Relaxed surfaces of NdFe2Si2 (I4/mmm)

Miller indices refer to the conventional cell with roughly a = 4.0 Å, c = 9.7 Å. A slab's termination, or an adsorbate's site, needn't be the most stable one. Unless it was free, the lattice is the bulk crystal's, which may come from another functional.

A (001) slab (8 Fe, 4 Nd and 8 Si atoms), relaxed in RPBE:
20
Lattice="5.7175 0 0 0 5.7175 0 0 0 25.3728" pbc="T T F"
Nd 0 0 8.114
Si 2.859 0 9.177
Si 0 2.859 9.177
Fe 1.453 1.453 10.226
Fe 4.264 1.453 10.226
Fe 1.453 4.264 10.226
Fe 4.264 4.264 10.226
Si 0 0 11.291
Si 2.859 2.859 11.364
Nd 2.859 0 12.686
Nd 0 2.859 12.686
Si 0 0 14.009
Si 2.859 2.859 14.082
Fe 1.405 1.405 15.147
Fe 4.312 1.405 15.147
Fe 1.405 4.312 15.147
Fe 4.312 4.312 15.147
Si 2.859 0 16.195
Si 0 2.859 16.195
Nd 2.859 2.859 17.259

A (001) slab with H added as an adsorbate (8 Fe, 1 H, 4 Nd and 8 Si atoms), relaxed in RPBE with the first 13 atoms held:
21
Lattice="5.7175 0 0 0 5.7175 0 0 0 25.3728" pbc="T T F"
Nd 0 0 6.864
Si 2.859 0 7.927
Si 0 2.859 7.927
Fe 1.453 1.453 8.976
Fe 4.264 1.453 8.976
Fe 1.453 4.264 8.976
Fe 4.264 4.264 8.976
Si 0 0 10.041
Si 2.859 2.859 10.114
Nd 2.859 0 11.436
Nd 0 2.859 11.436
Si 0 0 12.759
Si 2.859 2.859 12.832
Fe 1.411 1.403 13.911
Fe 4.306 1.402 13.909
Fe 1.411 4.315 13.911
Fe 4.306 4.315 13.909
Si 2.858 0 14.949
Si 0 2.859 14.969
Nd 2.873 2.859 16.023
H 5.681 2.859 16.583

A (001) slab with H added as an adsorbate (8 Fe, 1 H, 4 Nd and 8 Si atoms), relaxed in RPBE with the first 13 atoms held:
21
Lattice="5.7175 0 0 0 5.7175 0 0 0 25.3728" pbc="T T F"
Nd 0 0 6.864
Si 2.859 0 7.927
Si 0 2.859 7.927
Fe 1.453 1.453 8.976
Fe 4.264 1.453 8.976
Fe 1.453 4.264 8.976
Fe 4.264 4.264 8.976
Si 0 0 10.041
Si 2.859 2.859 10.114
Nd 2.859 0 11.436
Nd 0 2.859 11.436
Si 0 0 12.759
Si 2.859 2.859 12.832
Fe 1.417 1.402 13.907
Fe 4.314 1.403 13.93
Fe 1.404 4.313 13.855
Fe 4.316 4.301 13.907
Si 0.023 2.878 14.943
Si 2.84 5.694 14.943
H 4.477 1.24 15.496
Nd 2.857 2.861 16.022

A (001) slab with N added as an adsorbate (8 Fe, 1 N, 4 Nd and 8 Si atoms), relaxed in RPBE with the first 13 atoms held:
21
Lattice="5.7175 0 0 0 5.7175 0 0 0 25.3728" pbc="T T F"
Nd 0 0 6.864
Si 2.859 0 7.927
Si 0 2.859 7.927
Fe 1.453 1.453 8.976
Fe 4.264 1.453 8.976
Fe 1.453 4.264 8.976
Fe 4.264 4.264 8.976
Si 0 0 10.041
Si 2.859 2.859 10.114
Nd 2.859 0 11.436
Nd 0 2.859 11.436
Si 0 0 12.759
Si 2.859 2.859 12.832
Fe 1.406 1.415 13.843
Fe 1.406 4.303 13.843
Fe 4.322 1.428 13.877
Fe 4.322 4.289 13.877
Si 2.868 0 14.826
Si 0.016 2.859 15.042
Nd 2.718 2.859 16.303
N 0.51 2.859 16.675

A (001) slab with N added as an adsorbate (8 Fe, 1 N, 4 Nd and 8 Si atoms), relaxed in RPBE with the first 13 atoms held:
21
Lattice="5.7175 0 0 0 5.7175 0 0 0 25.3728" pbc="T T F"
Nd 0 0 6.864
Si 2.859 0 7.927
Si 0 2.859 7.927
Fe 1.453 1.453 8.976
Fe 4.264 1.453 8.976
Fe 1.453 4.264 8.976
Fe 4.264 4.264 8.976
Si 0 0 10.041
Si 2.859 2.859 10.114
Nd 2.859 0 11.436
Nd 0 2.859 11.436
Si 0 0 12.759
Si 2.859 2.859 12.832
Fe 1.404 1.424 13.857
Fe 4.313 1.424 13.857
Fe 1.404 4.293 13.857
Fe 4.313 4.293 13.857
Si 2.859 0 14.826
Si 0 2.859 15.029
Nd 2.859 2.859 16.251
N 0 2.859 16.72
